Relaxed structures: Fm-3m NaBr(100) on Fm-3m LaN(100)

4 cells of NaBr(100) on 5 of LaN(100), with [01-1] along [01-3]; the film is strained by +0.4% and +0.4% in the plane and +0.1% along its normal. The learned potential PET-MAD placed the film on the substrate, for up to three pairs of terminations. DFT then relaxed up to 6 Å on each side of the interface, with the rest of the substrate held and the rest of the film rigid, and the same atoms of each slab alone.

The interface (28 Br, 45 La, 45 N and 28 Na atoms), relaxed in r2SCAN+rVV10:
146
Lattice="3.7406 7.4812 0 -7.4812 3.7406 0 0 0 56" pbc="T T F"
N -1.877 1.858 7.147
La -7.479 3.743 7.054
La -3.738 3.743 7.054
La 0.002 3.743 7.054
N -5.617 5.598 7.147
N -1.877 5.598 7.147
N 1.864 5.598 7.147
La -3.738 7.483 7.054
La 0.002 7.484 7.054
N -1.877 9.339 7.147
N -0.004 0.003 9.499
N -3.744 3.743 9.499
N -0.004 3.743 9.499
N -3.744 7.484 9.499
N -0.004 7.484 9.499
La -1.868 1.871 9.58
La -5.608 5.611 9.58
La -1.868 5.611 9.58
La 1.873 5.611 9.58
La -1.868 9.352 9.58
La 0 0 12.175
N -1.87 1.87 12.175
La -3.741 3.741 12.175
La 0 3.741 12.175
N -5.611 5.611 12.175
N -1.87 5.611 12.175
N 1.87 5.611 12.175
La -3.741 7.481 12.175
La 0 7.481 12.175
N -1.87 9.351 12.175
N 0 0 14.82
La -1.87 1.87 14.82
N -3.741 3.741 14.82
N 0 3.741 14.82
La -5.611 5.611 14.82
La -1.87 5.611 14.82
La 1.87 5.611 14.82
N -3.741 7.481 14.82
N 0 7.481 14.82
La -1.87 9.351 14.82
La 0 0 17.465
N -1.87 1.87 17.465
La -3.741 3.741 17.465
La 0 3.741 17.465
N -5.611 5.611 17.465
N -1.87 5.611 17.465
N 1.87 5.611 17.465
La -3.741 7.481 17.465
La 0 7.481 17.465
N -1.87 9.351 17.465
N 0 0 20.11
La -1.87 1.87 20.11
N -3.741 3.741 20.11
N 0 3.741 20.11
La -5.611 5.611 20.11
La -1.87 5.611 20.11
La 1.87 5.611 20.11
N -3.741 7.481 20.11
N 0 7.481 20.11
La -1.87 9.351 20.11
La 0 0 22.755
N -1.87 1.87 22.755
La -3.741 3.741 22.755
La 0 3.741 22.755
N -5.611 5.611 22.755
N -1.87 5.611 22.755
N 1.87 5.611 22.755
La -3.741 7.481 22.755
La 0 7.481 22.755
N -1.87 9.351 22.755
La -1.869 1.873 25.421
La -1.896 5.6 25.424
La 1.864 5.596 25.425
La -1.889 9.363 25.419
N 0.003 0.026 25.501
N -3.767 3.743 25.505
N 0.018 3.731 25.497
La -5.616 5.61 25.471
N -3.753 7.463 25.505
N -0.009 7.477 25.552
N -1.844 1.984 27.81
N -1.734 5.57 27.809
N 2.034 5.673 27.81
N -1.865 9.314 27.809
La -0.05 7.463 27.941
La -3.763 3.687 28.006
La -0.049 3.753 28.002
N -5.523 5.62 27.975
La -3.742 7.504 28.005
La 3.683 7.476 28.001
Na -5.556 5.633 30.758
Br -0.847 0.879 31.27
Br -4.527 2.858 31.28
Br 0.908 4.679 31.25
Br -2.765 6.666 31.256
Na -1.815 3.782 31.407
Na -3.672 9.381 31.405
Na 0.071 7.513 31.537
Na -0.829 0.971 34.244
Na -4.621 2.877 34.248
Na 1.004 4.66 34.236
Br -5.548 5.64 34.184
Na -2.787 6.569 34.239
Br -1.808 3.77 34.263
Br 0.062 7.508 34.306
Br -3.68 9.38 34.262
Br -0.873 0.964 37.195
Br -4.613 2.834 37.195
Na -1.808 3.769 37.195
Br 0.998 4.704 37.195
Na -5.548 5.639 37.195
Br -2.743 6.574 37.195
Na 0.063 7.51 37.195
Na -3.678 9.38 37.195
Na -0.873 0.964 40.142
Na -4.613 2.834 40.142
Br -1.808 3.769 40.142
Na 0.998 4.704 40.142
Br -5.548 5.639 40.142
Na -2.743 6.574 40.142
Br 0.063 7.51 40.142
Br -3.678 9.38 40.142
Br -0.873 0.964 43.089
Br -4.613 2.834 43.089
Na -1.808 3.769 43.089
Br 0.998 4.704 43.089
Na -5.548 5.639 43.089
Br -2.743 6.574 43.089
Na 0.063 7.51 43.089
Na -3.678 9.38 43.089
Br -1.808 3.769 46.021
Br -5.549 5.639 46.021
Br 0.062 7.51 46.021
Br -3.678 9.38 46.021
Na -0.863 0.969 46.056
Na -4.604 2.84 46.056
Na 1.007 4.71 46.056
Na -2.734 6.58 46.056
Na -1.807 3.769 48.916
Na -5.547 5.64 48.916
Na 0.064 7.51 48.916
Na -3.677 9.38 48.916
Br -0.873 0.962 49.044
Br -4.613 2.832 49.044
Br 0.997 4.703 49.044
Br -2.743 6.573 49.044

The strained slab of Fm-3m NaBr(100) alone (28 Br and 28 Na atoms), relaxed in r2SCAN+rVV10:
56
Lattice="3.7406 7.4812 0 -7.4812 3.7406 0 0 0 32" pbc="T T F"
Br -0.867 0.955 7.101
Br -4.609 2.826 7.1
Br 0.996 4.698 7.107
Br -2.75 6.566 7.101
Na -1.812 3.761 7.229
Na -5.558 5.637 7.231
Na 0.061 7.503 7.232
Na -3.678 9.368 7.226
Na -0.866 0.959 10.079
Na -4.601 2.827 10.079
Br -1.803 3.761 10.118
Na 1.008 4.702 10.08
Br -5.545 5.63 10.121
Na -2.738 6.567 10.082
Br 0.063 7.507 10.12
Br -3.673 9.37 10.118
Br -0.865 0.958 13.051
Br -4.606 2.828 13.051
Na -1.8 3.763 13.051
Br 1.005 4.698 13.051
Na -5.541 5.633 13.051
Br -2.736 6.569 13.051
Na 0.07 7.504 13.051
Na -3.671 9.374 13.051
Na -0.865 0.958 15.999
Na -4.606 2.828 15.999
Br -1.8 3.763 15.999
Na 1.005 4.698 15.999
Br -5.541 5.633 15.999
Na -2.736 6.569 15.999
Br 0.07 7.504 15.999
Br -3.671 9.374 15.999
Br -0.865 0.958 18.946
Br -4.606 2.828 18.946
Na -1.8 3.763 18.946
Br 1.005 4.698 18.946
Na -5.541 5.633 18.946
Br -2.736 6.569 18.946
Na 0.07 7.504 18.946
Na -3.671 9.374 18.946
Na -0.856 0.963 21.913
Na -4.597 2.834 21.913
Br -1.801 3.763 21.877
Na 1.014 4.704 21.913
Br -5.541 5.633 21.877
Na -2.726 6.574 21.913
Br 0.07 7.504 21.877
Br -3.671 9.374 21.877
Na -1.799 3.763 24.772
Na -5.54 5.634 24.772
Na 0.071 7.504 24.772
Na -3.67 9.374 24.772
Br -0.866 0.956 24.9
Br -4.606 2.826 24.9
Br 1.005 4.697 24.9
Br -2.736 6.567 24.9
